Relaxed surfaces of CsMnSe2 (P6222)

Miller indices refer to the conventional cell with roughly a = 6.8 Å, c = 9.4 Å. A slab's termination, or an adsorbate's site, needn't be the most stable one. Unless it was free, the lattice is the bulk crystal's, which may come from another functional.

A (10-10) slab (12 Cs, 12 Mn and 24 Se atoms), relaxed in r2SCAN+rVV10 with the first 16 atoms held:
48
Lattice="11.6273 0 0 -3.3918 11.1216 0 0 0 28.3784" pbc="T T F"
Se 6.949 1.533 12.102
Se -0.299 2.217 12.093
Se -0.561 7.094 12.102
Se 3.819 7.778 12.093
Se 5.382 4.648 13.01
Se -2.127 10.209 13.01
Cs 8.92 4.194 14.189
Cs 1.854 5.121 14.189
Cs 1.41 9.755 14.189
Cs 5.972 10.682 14.189
Se 3.336 1.885 15.369
Se 7.454 7.445 15.369
Se 6.773 1.295 16.277
Se -0.113 2.467 16.286
Se -0.737 6.856 16.277
Se 4.004 8.028 16.286
Cs 0.029 2.822 8.533
Cs 4.147 8.382 8.533
Se 5.472 4.8 9.355
Se -2.037 10.361 9.355
Se 2.013 5.284 10.189
Se 6.131 10.845 10.189
Se 8.834 4.123 10.363
Se 1.324 9.684 10.363
Mn 9.118 1.887 11.147
Mn 6.618 3.704 11.147
Mn 1.609 7.447 11.147
Mn -0.892 9.265 11.147
Mn 0.048 0.034 11.179
Mn 4.165 5.595 11.179
Cs 3.377 1.851 11.535
Cs 7.495 7.412 11.535
Cs 5.355 4.708 16.84
Cs -2.155 10.269 16.84
Mn 4.589 0.994 17.199
Mn 2.065 2.789 17.232
Mn -0.406 4.648 17.232
Mn 8.707 6.555 17.199
Mn 6.183 8.349 17.232
Mn 3.712 10.209 17.232
Se 1.817 5.031 18.012
Se 5.935 10.592 18.012
Se 9.035 4.407 18.193
Se 1.526 9.968 18.193
Se 3.452 2.018 19.022
Se 7.57 7.579 19.022
Cs 7.258 1.79 19.842
Cs -0.252 7.351 19.842

A (20-23) slab (30 Cs, 30 Mn and 60 Se atoms), relaxed in r2SCAN+rVV10 with the first 42 atoms held:
120
Lattice="13.8388 0 0 -3.4241 25.9457 0 0 0 27.1831" pbc="T T F"
Se 0.004 6.591 11.663
Se 6.924 6.591 11.663
Se 5.028 2.072 11.859
Se 11.947 2.072 11.859
Se 5.343 10.729 11.854
Se 12.263 10.729 11.854
Cs -1.724 14.42 12.511
Cs 5.195 14.42 12.511
Cs 0.012 18.744 12.511
Cs 6.931 18.744 12.511
Cs -1.712 23.069 12.511
Cs 5.207 23.069 12.511
Se 1.868 0.82 13.16
Se 8.787 0.82 13.16
Se 1.576 9.463 13.168
Se 8.495 9.463 13.168
Se 3.443 4.955 13.362
Se 10.363 4.955 13.362
Mn 3.448 2.569 13.592
Mn 10.367 2.569 13.592
Mn 0 11.217 13.591
Mn 6.919 11.217 13.591
Mn 3.472 19.867 13.592
Mn 10.391 19.867 13.592
Se 3.476 17.484 13.823
Se 10.395 17.484 13.823
Se 1.58 12.965 14.02
Se 8.499 12.965 14.02
Se 1.895 21.621 14.015
Se 8.815 21.621 14.015
Cs -0.012 3.691 14.672
Cs 6.908 3.691 14.672
Cs 5.184 8.015 14.672
Cs 12.103 8.015 14.672
Cs 1.748 25.312 14.672
Cs 8.667 25.312 14.672
Se 5.339 11.712 15.321
Se 12.259 11.712 15.321
Se -1.872 20.355 15.329
Se 5.048 20.355 15.329
Se -0.004 15.847 15.523
Se 6.915 15.847 15.523
Cs 3.003 20.03 7.871
Cs 5.722 1.143 8.394
Se 10.332 13.252 8.422
Cs 12.805 1.095 8.489
Se 12.715 4.724 8.528
Se 3.411 13.248 8.458
Se 5.555 22.436 8.471
Se 5.643 4.742 8.568
Se -0.214 9.05 8.949
Se 6.708 9.035 8.95
Cs 6.916 12.841 9.189
Cs -0.032 12.856 9.191
Se 9.057 0.554 9.283
Mn 6.487 24.293 9.311
Mn -0.583 6.741 9.409
Mn 6.266 6.74 9.429
Cs 3.243 9.692 9.379
Cs 10.166 9.725 9.365
Mn 3.334 15.316 9.389
Mn 10.264 15.308 9.391
Se -1.212 25.844 9.391
Se 0.146 21.621 9.45
Se 4.899 17.066 9.617
Mn 0.145 23.869 9.598
Se -1.925 16.945 9.747
Cs 9.31 4.185 10.033
Cs 2.27 4.005 10.106
Se 8.257 24.513 10.913
Se 1.807 15.815 11.085
Se 8.698 15.8 11.059
Se 10.396 19.932 11.215
Se 3.515 19.973 11.233
Se 1.745 24.619 11.154
Mn 10.305 0.476 11.34
Mn 3.468 0.367 11.398
Mn 0.026 8.995 11.391
Mn 6.944 8.992 11.39
Mn 3.4 17.595 11.423
Mn 10.311 17.564 11.417
Mn 3.376 4.807 15.772
Mn 10.305 4.812 15.771
Mn 0.061 13.421 15.804
Mn 6.954 13.431 15.773
Mn 3.419 21.993 15.842
Mn 10.437 22.107 15.763
Se 3.428 2.422 15.946
Se 10.374 2.434 15.969
Se -1.664 23.752 16.025
Se 1.846 6.633 16.111
Se 8.725 6.562 16.177
Se 4.906 23.855 16.219
Cs 10.291 14.703 16.742
Cs 8.068 19.189 16.926
Cs 2.28 18.492 17.133
Se 11.961 5.319 17.409
Se 4.891 5.255 17.574
Se 1.875 22.284 17.63
Mn -3.204 24.569 17.587
Se 9.071 22.772 17.659
Mn 3.437 7.112 17.76
Cs 7.375 9.767 17.798
Mn 6.299 15.577 17.768
Mn -0.321 15.663 17.825
Mn 10.336 6.952 17.856
Mn 3.279 24.167 17.889
Se 0.194 0.838 18.007
Cs 0.067 9.668 18.006
Cs 3.412 12.869 17.955
Se -0.159 13.33 18.22
Se 7.021 13.349 18.191
Se 3.679 9.244 18.485
Cs 10.296 0.041 18.618
Se -1.154 17.595 18.646
Se 5.349 17.379 18.71
Cs -1.286 21.149 18.788
Se 6.641 0.242 18.891
Se 10.6 8.85 19.032
Cs 3.537 2.075 19.297

A (11-20) slab (24 Cs, 24 Mn and 48 Se atoms), relaxed in r2SCAN+rVV10 with the first 36 atoms held:
96
Lattice="11.9779 0 0 0 18.6886 0 0 0 30.2425" pbc="T T F"
Mn 5.989 0 13.388
Mn 5.989 3.115 13.388
Cs 0 4.672 13.388
Se 4.168 4.672 13.388
Se 7.81 4.672 13.388
Mn 5.989 6.229 13.388
Mn 5.989 9.344 13.388
Mn 5.989 12.46 13.388
Cs 0 14.016 13.388
Se 4.168 14.016 13.388
Se 7.81 14.016 13.388
Mn 5.989 15.573 13.388
Se 6.904 1.559 14.961
Se 5.074 7.785 14.961
Se 6.904 10.904 14.961
Se 5.074 17.129 14.961
Cs 2.994 1.557 15.121
Cs 8.983 7.787 15.121
Cs 2.994 10.902 15.121
Cs 8.983 17.131 15.121
Se 11.063 1.559 15.281
Se 0.915 7.785 15.281
Se 11.063 10.904 15.281
Se 0.915 17.129 15.281
Mn 0 0 16.854
Mn 0 3.115 16.854
Se 1.821 4.672 16.854
Cs 5.989 4.672 16.854
Se 10.157 4.672 16.854
Mn 0 6.229 16.854
Mn 0 9.344 16.854
Mn 0 12.46 16.854
Se 1.821 14.016 16.854
Cs 5.989 14.016 16.854
Se 10.157 14.016 16.854
Mn 0 15.573 16.854
Se 11.259 1.494 8.333
Se 11.259 10.838 8.333
Se 1.169 7.797 8.495
Se 1.169 17.142 8.495
Cs 3.135 1.495 8.61
Cs 3.135 10.84 8.61
Mn 11.973 6.177 9.8
Mn 11.973 15.522 9.8
Mn 0.094 3.086 9.897
Se 10.197 4.555 9.896
Cs 6.619 4.808 9.921
Mn 0.094 12.43 9.897
Se 10.197 13.899 9.896
Cs 6.619 14.152 9.921
Se 1.886 4.685 10.001
Mn 11.97 9.268 9.965
Se 1.886 14.029 10.001
Mn 11.97 18.612 9.965
Se 0.907 1.525 11.545
Se 11.027 7.656 11.464
Se 0.907 10.869 11.545
Se 11.027 17.001 11.464
Se 5.163 1.566 11.745
Se 5.163 10.911 11.745
Se 6.889 7.796 11.811
Se 6.889 17.14 11.811
Cs 9.186 1.475 11.889
Cs 9.186 10.819 11.889
Cs 2.763 7.728 12.001
Cs 2.763 17.072 12.001
Cs 8.752 1.616 18.241
Cs 8.752 10.96 18.241
Se 0.9 1.549 18.432
Cs 3.197 7.869 18.353
Se 0.9 10.893 18.432
Cs 3.197 17.213 18.353
Se 11.152 7.778 18.498
Se 11.152 17.122 18.498
Se 6.895 7.819 18.697
Se 6.895 17.164 18.697
Se 5.038 1.688 18.779
Se 5.038 11.032 18.779
Se 7.875 4.66 20.241
Se 7.875 14.004 20.241
Mn 5.981 0.076 20.277
Cs 0.63 4.536 20.322
Se 4.208 4.789 20.347
Mn 6.083 6.259 20.346
Mn 5.981 9.421 20.277
Cs 0.63 13.88 20.322
Se 4.208 14.133 20.347
Mn 6.083 15.603 20.346
Mn 5.984 3.167 20.443
Mn 5.984 12.511 20.443
Cs 9.124 7.849 21.633
Cs 9.124 17.193 21.633
Se 7.158 1.547 21.748
Se 7.158 10.891 21.748
Se 5.27 7.851 21.909
Se 5.27 17.195 21.909

A (11-21) slab (12 Cs, 12 Mn and 24 Se atoms, net moment 0.6 μB), relaxed in r2SCAN+rVV10 with the first 17 atoms held:
48
Lattice="11.6273 0 0 -5.4577 10.2668 0 0 0 29.2269" pbc="T T F"
Se 4.417 10.252 12.373
Cs 0.212 3.366 12.522
Mn -2.518 8.5 12.522
Se 2.179 6.745 12.673
Mn -0.014 6.996 13.606
Se -1.265 8.815 14.538
Mn 2.49 5.491 14.689
Cs 8.303 5.491 14.689
Se 6.24 2.17 14.838
Se 2.803 3.178 15.23
Se 4.679 6.3 15.23
Cs -4.802 9.873 15.23
Se 0.299 5.74 15.623
Mn 4.992 3.987 15.772
Cs 2.263 9.121 15.772
Se 9.689 2.233 15.922
Mn 7.495 2.483 16.855
Se 8.287 0.726 8.34
Mn 4.392 3.825 8.354
Cs -1.134 4.277 8.351
Se 6.538 4.91 8.416
Cs -2.64 8.913 8.734
Se 4.938 1.563 8.78
Mn 7.06 2.638 9.049
Se 2.318 4.539 9.022
Se 0.104 0.905 9.358
Cs 4.068 7.654 9.549
Mn 9.555 1.174 10.311
Se 8.33 3.106 11.059
Mn -5.048 9.973 11.413
Se -1.186 6.774 11.508
Cs 6.284 0.016 11.835
Se 6.948 7.659 11.913
Se 2.587 0.539 11.977
Cs 4.797 4.108 11.96
Cs 4.216 0.866 17.749
Se 6.225 4.265 17.8
Mn 9.992 0.993 17.974
Se -3.628 7.764 18.019
Se 4.76 8.921 18.387
Se 0.596 1.68 18.479
Cs 2.973 5.723 18.673
Se 7.798 1.261 18.864
Cs -1.742 4.604 18.934
Se 0.092 7.782 19.1
Mn -4.704 9.629 19.126
Mn -2.037 8.359 19.613
Se -3.097 10.056 20.834

A (10-11) slab (12 Cs, 12 Mn and 24 Se atoms, net moment 0.8 μB), relaxed in r2SCAN+rVV10 with the first 24 atoms held:
48
Lattice="6.9313 0 0 -3.4656 11.0988 0 0 0 35.6317" pbc="T T F"
Se 0 1.547 13.232
Mn 0 3.84 13.925
Se 1.573 5.644 13.856
Cs 1.733 9.39 13.925
Cs 3.466 2.53 14.765
Mn 0 1.219 15.605
Cs -1.733 6.768 15.606
Se -1.893 10.514 15.674
Se 0 3.512 16.298
Se 5.358 0.403 17.216
Mn 3.466 9.695 17.286
Se 1.893 7.888 17.357
Se 3.466 4.779 18.274
Se -1.893 8.876 18.898
Cs 1.733 1.523 18.967
Mn 3.466 7.072 18.967
Cs 0 5.761 19.808
Mn 3.466 4.451 20.648
Cs 1.733 10 20.648
Se 5.039 2.647 20.717
Se 3.466 6.744 21.341
Mn 3.466 1.828 22.329
Se 1.893 3.635 22.258
Se 1.893 0.021 22.399
Se -0.281 9.591 8.195
Se 4.953 2.581 8.703
Cs 4.885 6.232 8.94
Mn 3.811 0.629 9.065
Cs 3.486 10.624 10.068
Se 1.476 7.274 10.45
Mn -0.085 9.109 10.54
Cs 1.834 3.554 10.621
Se 3.428 0.259 11.394
Mn 0.002 6.451 12.204
Se -1.578 8.27 12.214
Se 5.371 4.632 12.268
Se 0.127 8.052 23.324
Se 5.072 1.003 23.899
Cs -1.349 4.643 23.891
Mn -0.004 10.342 24.008
Cs 3.523 9.064 24.898
Se 1.693 5.911 25.732
Mn 0.146 7.741 25.7
Se -0.014 10.009 26.37
Cs 2.973 2.453 26.683
Mn 0.022 5.226 27.23
Se -1.485 6.988 27.262
Se -0.502 3.072 27.536

A (21-33) slab (18 Cs, 18 Mn and 36 Se atoms, net moment 0.4 μB), relaxed in r2SCAN+rVV10 with the first 26 atoms held:
72
Lattice="11.6273 0 0 2.0377 18.2068 0 0 0 27.1034" pbc="T T F"
Cs 6.114 0.653 11.584
Se 11.688 17.625 11.855
Se 3.505 14.844 12.026
Se 6.019 4.5 12.302
Cs 1.551 0.513 12.5
Mn 3.83 3.548 12.501
Cs 9.643 3.548 12.5
Mn 8.384 9.617 12.5
Mn 12.939 15.685 12.5
Se 6.195 8.664 12.698
Se 1.639 4.388 12.977
Se 9.631 7.677 13.144
Cs 6.099 12.511 13.416
Se 9.637 11.276 13.687
Se 1.453 8.495 13.858
Se 6.004 16.358 14.135
Mn 6.332 3.267 14.332
Mn 10.887 9.336 14.333
Cs 1.537 12.371 14.333
Mn 3.815 15.405 14.333
Cs 9.629 15.405 14.333
Se 4.143 2.314 14.531
Se 13.252 16.246 14.809
Se 7.58 1.328 14.976
Cs 4.048 6.162 15.249
Se 7.585 4.927 15.519
Se 2.204 12.323 8.101
Se 5.317 9.23 8.416
Cs 2.129 16.324 8.679
Se 10.087 17.249 8.665
Mn 3.53 10.703 8.943
Se 8.302 3.098 9.048
Mn 10.476 3.671 9.021
Cs 5.726 13.398 8.954
Se 5.748 17.002 9.1
Mn 7.938 16.428 9.185
Se 0.383 1.972 9.474
Cs 7.892 6.693 9.841
Se 11.508 5.62 9.925
Se 3.564 3.052 10.201
Cs 11.553 10.562 10.446
Se 7.96 10.773 10.437
Mn 1.366 3.84 10.611
Mn 10.499 15.931 10.602
Mn 5.773 9.841 10.682
Cs 3.244 7.03 10.863
Se 8.332 14.95 10.959
Se 3.637 10.772 11.296
Se 11.71 14.018 11.341
Se 10.974 2.061 15.639
Cs 11.279 5.944 15.928
Se 3.952 10.096 16.101
Mn 8.793 2.942 16.213
Mn 1.74 9.136 16.161
Mn 6.248 15.099 16.232
Cs 7.596 9.203 16.299
Se 4.025 14.279 16.428
Se 11.19 9.954 16.625
Cs 2.432 0.152 16.819
Se 7.233 12.982 16.786
Se 7.72 16.572 17.456
Se 11.033 13.986 17.637
Cs 11.252 17.628 17.633
Mn 8.805 14.461 17.716
Mn 11.395 2.984 17.768
Mn 4.079 8.559 17.917
Se 1.942 3.565 18.02
Se 1.845 7.942 18.224
Cs 5.554 3.69 18.395
Se 9.188 3.362 18.548
Se 5.689 7.223 18.738
Cs 2.051 11.976 18.708

A (21-31) slab (18 Cs, 18 Mn and 36 Se atoms, net moment 0.6 μB), relaxed in r2SCAN+rVV10 with the first 30 atoms held:
72
Lattice="11.6273 0 0 -1.3259 15.1499 0 0 0 30.5641" pbc="T T F"
Se 4.707 3.018 12.594
Mn 0.014 4.769 12.832
Se -0.299 7.145 12.791
Se 6.949 6.52 13.07
Mn 2.518 3.066 13.566
Cs 1.854 10.642 13.566
Se 7.454 13.243 13.729
Cs 8.92 9.791 13.933
Mn 5.02 1.365 14.3
Cs 10.834 1.365 14.3
Se 4.004 14.141 14.34
Se -0.737 13.061 14.796
Se 1.265 4.634 14.872
Se 7.211 2.038 14.993
Mn 6.198 14.812 15.034
Se 2.831 1.414 15.272
Cs 9.364 5.535 15.768
Mn 8.701 13.11 15.768
Se 3.336 8.137 15.931
Cs 4.802 4.684 16.135
Se -0.113 9.035 16.542
Mn -0.424 11.409 16.502
Cs 5.39 11.408 16.502
Se 6.773 7.955 16.998
Se 7.448 14.678 17.074
Mn 2.08 9.706 17.236
Se 1.767 12.082 17.195
Se 9.015 11.457 17.474
Cs 5.246 0.429 17.97
Mn 4.584 8.004 17.97
Se 1.388 13.608 8.431
Se 5.33 8.251 9.379
Mn -0.686 13.346 9.489
Cs 7.551 11.457 9.739
Mn 1.73 11.608 9.705
Cs 6.675 4.818 9.789
Se 1.996 9.261 10.04
Se 9.255 14.659 10.237
Se 8.749 8.025 10.37
Se 3.883 12.339 10.511
Mn 4.193 9.972 10.592
Se -0.448 11.403 10.747
Cs 7.283 0.358 11.314
Mn 6.603 8.199 11.399
Se 1.267 3.18 11.564
Cs 1.186 14.79 11.998
Mn 9.159 6.417 12.081
Se 9.442 4.035 12.195
Cs 3.258 6.65 12.334
Se 5.419 9.861 12.666
Cs -0.425 15.002 18.022
Se 10.874 3.078 18.286
Cs 1.306 6.069 18.498
Se 7.333 3.898 18.624
Mn 7.102 6.302 18.744
Se 3.319 9.549 19.285
Mn 9.463 4.514 19.567
Se 9.264 6.916 19.624
Se 4.893 6.404 19.703
Se 2.658 2.775 19.762
Se 5.339 12.803 20.079
Cs -0.098 10.442 20.16
Cs 6.939 9.747 20.303
Cs 8.672 0.744 20.509
Mn 0.341 2.813 20.452
Se 1.408 13.649 20.904
Mn 3.728 13.937 21.228
Mn 2.766 0.88 21.27
Se 10.355 4.053 21.724
Se 0.455 0.881 21.852
Se 5.111 1.053 21.919
Cs 6.328 4.3 22.092

A (20-23) slab (30 Cs, 30 Mn and 60 Se atoms), relaxed in r2SCAN+rVV10 with the first 42 atoms held:
120
Lattice="13.8388 0 0 -3.4241 25.9457 0 0 0 28.0427" pbc="T T F"
Se 1.868 0.82 12.511
Se 8.787 0.82 12.511
Se 1.576 9.463 12.519
Se 8.495 9.463 12.519
Se 3.443 4.955 12.713
Se 10.363 4.955 12.713
Mn 3.448 2.569 12.942
Mn 10.367 2.569 12.942
Mn 0 11.217 12.942
Mn 6.919 11.217 12.942
Mn 3.472 19.867 12.943
Mn 10.391 19.867 12.943
Se 3.476 17.484 13.174
Se 10.395 17.484 13.174
Se 1.58 12.965 13.371
Se 8.499 12.965 13.371
Se 1.895 21.621 13.366
Se 8.815 21.621 13.366
Cs -0.012 3.691 14.023
Cs 6.908 3.691 14.023
Cs 5.184 8.015 14.023
Cs 12.103 8.015 14.023
Cs 1.748 25.312 14.023
Cs 8.667 25.312 14.023
Se 5.339 11.712 14.672
Se 12.259 11.712 14.672
Se -1.872 20.355 14.68
Se 5.048 20.355 14.68
Se -0.004 15.847 14.874
Se 6.915 15.847 14.874
Mn 3.448 4.813 15.103
Mn 10.367 4.813 15.103
Mn 0 13.461 15.103
Mn 6.919 13.461 15.103
Mn 3.472 22.109 15.103
Mn 10.391 22.109 15.103
Se 3.452 2.43 15.335
Se 10.372 2.43 15.335
Se 1.872 6.567 15.526
Se 8.791 6.567 15.526
Se -1.868 23.857 15.531
Se 5.052 23.857 15.531
Se 5.452 5.017 8.012
Se 12.371 5.017 8.012
Se 0.274 9.075 8.357
Se 7.194 9.075 8.357
Mn -0.322 6.807 8.756
Mn 6.598 6.807 8.756
Cs 1.409 3.299 9.609
Cs 8.328 3.299 9.609
Cs 2.071 12.099 9.777
Cs 8.99 12.099 9.777
Cs 3.42 7.549 9.977
Cs 10.339 7.549 9.977
Se 1.853 15.726 10.204
Se 8.772 15.726 10.204
Se 1.199 24.363 10.275
Se 8.118 24.363 10.275
Se 3.424 19.873 10.513
Se 10.343 19.873 10.513
Mn 0.07 8.992 10.741
Mn 6.99 8.992 10.741
Mn 2.97 17.578 10.892
Mn 9.89 17.578 10.892
Mn 3.687 0.311 11.036
Mn 10.606 0.311 11.036
Se 0.029 6.601 11.082
Se 6.949 6.601 11.082
Se 5.412 10.768 11.102
Se 12.331 10.768 11.102
Se 5.013 2.239 11.15
Se 11.932 2.239 11.151
Cs -2.317 23.267 11.371
Cs 4.603 23.267 11.371
Cs -1.78 14.448 11.922
Cs 5.14 14.448 11.922
Cs -0.116 18.785 11.866
Cs 6.803 18.785 11.867
Cs 1.282 19.117 16.032
Cs 8.202 19.117 16.032
Cs 3.413 14.554 16.321
Cs 10.333 14.553 16.322
Se 0.082 0.785 16.837
Se 7.001 0.785 16.837
Se 5.059 5.192 16.826
Se 11.979 5.192 16.826
Se 1.868 22.65 16.76
Se 8.787 22.65 16.76
Cs 0.966 10.008 16.909
Cs 7.886 10.008 16.909
Mn 3.655 7.054 17.027
Mn 10.575 7.054 17.027
Mn 3.48 24.368 17.244
Mn 10.4 24.367 17.244
Mn -0.107 15.808 17.278
Mn 6.813 15.808 17.278
Se 0.001 13.435 17.497
Se 6.92 13.434 17.496
Se -1.767 17.512 17.615
Se 5.153 17.512 17.615
Se 4.477 8.996 17.791
Se 11.396 8.997 17.791
Cs 1.812 3.612 18.548
Cs 8.731 3.612 18.547
Se 1.51 16.511 18.886
Se 8.43 16.51 18.886
Mn 6.106 0.647 19.011
Mn 13.025 0.646 19.01
Mn -0.181 18.103 19.233
Mn 6.739 18.102 19.234
Cs -0.241 23.837 19.272
Cs 6.679 23.836 19.272
Cs 3.377 20.493 19.392
Cs 10.296 20.494 19.393
Se 10.135 24.35 19.653
Se 3.216 24.35 19.653
Se 5.164 2.531 19.787
Se 12.083 2.53 19.786
Se -0.108 20.227 20.026
Se 6.812 20.226 20.027

A (11-22) slab (24 Cs, 24 Mn and 48 Se atoms), relaxed in r2SCAN+rVV10 with the first 44 atoms held:
96
Lattice="11.9779 0 0 0 23.2687 0 0 0 26.5853" pbc="T T F"
Se 0.915 7.82 11.31
Se 0.915 19.455 11.31
Cs 8.983 7.723 11.437
Cs 8.983 19.358 11.437
Se 5.074 7.63 11.567
Se 5.074 19.264 11.567
Mn 5.989 5.44 11.901
Se 1.821 11.257 11.901
Cs 5.989 11.257 11.901
Se 10.157 11.257 11.901
Mn 5.989 17.075 11.901
Se 1.821 22.892 11.901
Cs 5.989 22.892 11.901
Se 10.157 22.892 11.901
Se 5.074 3.251 12.235
Se 5.074 14.885 12.235
Cs 8.983 3.157 12.365
Cs 8.983 14.792 12.365
Se 0.915 3.06 12.492
Se 0.915 14.695 12.492
Mn 0 0.873 12.828
Mn 0 12.508 12.828
Mn 5.989 7.942 13.757
Mn 5.989 19.577 13.757
Se 6.904 5.756 14.093
Se 6.904 17.39 14.093
Cs 2.994 5.659 14.22
Cs 2.994 17.293 14.22
Se 11.063 5.565 14.35
Se 11.063 17.2 14.35
Mn 0 3.376 14.684
Cs 0 9.193 14.684
Se 4.168 9.193 14.684
Se 7.81 9.193 14.684
Mn 0 15.01 14.684
Cs 0 20.827 14.684
Se 4.168 20.827 14.684
Se 7.81 20.827 14.684
Se 11.063 1.186 15.019
Se 11.063 12.82 15.019
Cs 2.994 1.092 15.148
Cs 2.994 12.727 15.148
Se 6.904 0.996 15.275
Se 6.904 12.63 15.275
Mn 6.302 0.462 8.432
Mn 6.302 12.096 8.432
Se 6.929 9.932 8.515
Se 6.928 21.566 8.515
Se 11.273 9.698 8.661
Se 11.272 21.333 8.661
Cs 3.306 9.591 8.936
Cs 3.306 21.225 8.936
Se 4.246 1.556 9.001
Cs 11.521 1.691 8.953
Se 4.246 13.19 9.001
Cs 11.521 13.325 8.953
Se 7.931 1.975 9.156
Se 11.14 5.287 9.151
Se 7.931 13.61 9.156
Se 11.14 16.921 9.15
Mn 11.719 7.465 9.312
Mn 11.719 19.099 9.312
Se 6.786 5.189 9.687
Se 6.786 16.823 9.687
Cs 2.73 4.863 9.874
Cs 2.73 16.498 9.874
Mn 5.928 2.998 9.968
Mn 5.928 14.633 9.968
Mn 0.035 10.038 10.919
Mn 0.034 21.673 10.919
Mn 6.023 10.412 15.666
Mn 6.023 22.046 15.666
Mn 11.917 5.817 16.617
Mn 11.917 17.452 16.617
Cs 8.719 3.953 16.712
Cs 8.719 15.587 16.712
Se 0.797 3.627 16.898
Se 0.797 15.261 16.898
Mn 5.73 1.351 17.274
Mn 5.73 12.986 17.273
Se 5.151 3.529 17.435
Se 1.942 6.841 17.43
Se 5.151 15.163 17.435
Se 1.942 18.475 17.43
Cs 5.532 7.125 17.632
Se 10.235 7.26 17.584
Cs 9.295 10.86 17.649
Cs 5.532 18.759 17.632
Se 10.235 18.895 17.584
Cs 9.295 22.494 17.649
Se 5.284 10.752 17.924
Se 5.284 22.386 17.924
Se 0.94 10.518 18.07
Se 0.939 22.153 18.071
Mn 0.313 8.354 18.153
Mn 0.313 19.988 18.153

A (10-12) slab (18 Cs, 18 Mn and 36 Se atoms), relaxed in r2SCAN+rVV10 with the first 28 atoms held:
72
Lattice="13.8388 0 0 0.0237 15.2078 0 0 0 27.5535" pbc="T T F"
Se 1.891 14.546 11.876
Se 8.811 14.546 11.876
Se 5.343 9.332 11.991
Se 12.263 9.332 11.991
Mn 3.448 1.008 12.552
Mn 10.367 1.008 12.552
Se 3.443 3.402 12.664
Se 10.363 3.402 12.664
Se 1.576 7.893 13.112
Se 8.495 7.893 13.112
Cs 5.195 12.893 13.166
Cs 12.115 12.893 13.166
Cs 6.908 1.965 13.78
Cs 13.827 1.965 13.78
Mn 6.919 9.569 13.78
Mn 13.839 9.569 13.78
Cs 5.184 6.246 14.395
Cs 12.103 6.246 14.395
Se 1.58 11.237 14.453
Se 8.499 11.237 14.453
Se 3.452 0.531 14.9
Se 10.372 0.531 14.9
Mn 3.448 2.923 15.009
Mn 10.367 2.923 15.009
Se 5.339 9.812 15.562
Se 12.259 9.812 15.562
Se 1.872 4.599 15.677
Se 8.791 4.599 15.677
Se 5.191 3.949 8.245
Se 12.111 3.95 8.244
Se 6.87 7.936 8.964
Se 13.789 7.936 8.964
Mn 6.402 5.613 9.163
Mn 13.322 5.613 9.162
Cs 1.623 2.345 9.34
Cs 8.543 2.345 9.34
Se 4.611 12.466 9.328
Se 11.53 12.467 9.328
Cs 3.325 6.755 10.122
Cs 10.244 6.755 10.123
Cs 1.082 11.232 10.16
Cs 8.002 11.232 10.16
Mn 3.704 14.249 10.346
Mn 10.623 14.249 10.346
Se 5.043 0.9 10.769
Se 11.962 0.9 10.769
Se 0.083 5.211 11.401
Se 7.003 5.211 11.401
Mn 6.92 7.628 11.354
Mn 13.839 7.628 11.353
Mn 6.928 11.499 16.214
Mn 13.847 11.5 16.214
Se 0.093 13.919 16.164
Se 7.012 13.919 16.165
Se 5.05 3.062 16.785
Se 11.97 3.062 16.785
Mn 3.664 4.899 17.22
Mn 10.583 4.899 17.22
Cs 0.943 7.851 17.489
Cs 7.863 7.85 17.489
Cs 3.33 12.336 17.463
Cs 10.25 12.336 17.464
Cs 1.634 1.565 18.213
Cs 8.553 1.565 18.213
Se 4.453 6.7 18.296
Se 11.373 6.7 18.296
Mn 6.409 13.514 18.399
Mn 13.329 13.514 18.399
Se 6.868 11.19 18.605
Se 13.788 11.19 18.605
Se 5.197 15.188 19.293
Se 12.116 15.188 19.292

A (11-23) slab (18 Cs, 18 Mn and 36 Se atoms, net moment 2.1 μB), relaxed in r2SCAN+rVV10 with the first 24 atoms held:
72
Lattice="11.9779 0 0 -5.989 13.979 0 0 0 29.2297" pbc="T T F"
Se -0.915 4.034 12.823
Se 6.904 8.696 12.826
Mn 5.989 1.586 12.931
Cs 2.994 3.916 12.932
Mn 0 6.246 12.932
Cs 2.994 8.576 12.931
Mn 5.989 10.906 12.932
Se 6.904 3.796 13.037
Se -0.915 8.459 13.04
Se -4.168 11.947 14.09
Cs 0 11.947 14.09
Se 4.168 11.947 14.09
Se 5.074 1.456 15.14
Se 0.915 6.119 15.143
Cs 8.983 1.339 15.248
Mn 5.989 3.669 15.248
Cs 8.983 5.998 15.248
Mn 0 8.329 15.249
Mn 5.989 12.988 15.248
Se 0.915 1.219 15.353
Se 5.074 5.881 15.356
Se -1.821 9.369 16.406
Se 1.821 9.369 16.406
Cs 5.989 9.369 16.406
Se 0.758 0.126 7.916
Se -0.985 9.279 8.043
Se 6.819 9.073 8.2
Se -0.536 13.633 8.321
Mn 5.899 6.981 8.388
Mn 0.157 2.225 8.467
Cs 2.499 8.615 8.49
Cs 3.293 13.46 8.562
Mn -0.252 11.308 8.674
Se 10.128 3.202 9.327
Cs 5.886 3.062 9.459
Se 1.899 3.346 9.536
Cs -3.48 11.71 9.988
Cs -2.731 6.929 10.322
Se 4.914 6.437 10.417
Mn -0.074 4.269 10.561
Mn 5.939 8.797 10.575
Se 1.018 11.247 10.646
Mn 0.131 13.485 10.628
Se 0.93 6.414 10.754
Se 4.911 11.003 10.779
Se 4.23 0.545 11.691
Cs -0.044 0.604 11.788
Se 7.874 0.548 11.855
Cs 2.886 3.56 17.261
Se 6.788 3.45 17.489
Se 0.987 12.61 17.506
Se 4.988 12.892 17.453
Mn -0.041 1.093 17.556
Mn 5.975 5.683 17.594
Mn 0.028 10.405 17.561
Se -0.718 3.406 17.692
Cs -3.375 12.403 18.034
Se 7.917 6.399 18.788
Se 4.291 6.873 18.86
Cs -0.464 6.871 19.052
Mn -0.267 12.679 19.496
Cs 8.635 1.135 19.568
Mn 6.31 7.902 19.629
Cs 3.21 10.397 19.664
Se 0.353 0.9 19.931
Mn -0.072 3.156 19.909
Se -0.688 10.38 19.861
Se 4.989 0.751 20.098
Se 6.749 10.051 20.148
Se 1.728 4.305 20.46
Cs 5.359 4.105 21.078
Se 10.242 3.811 21.16
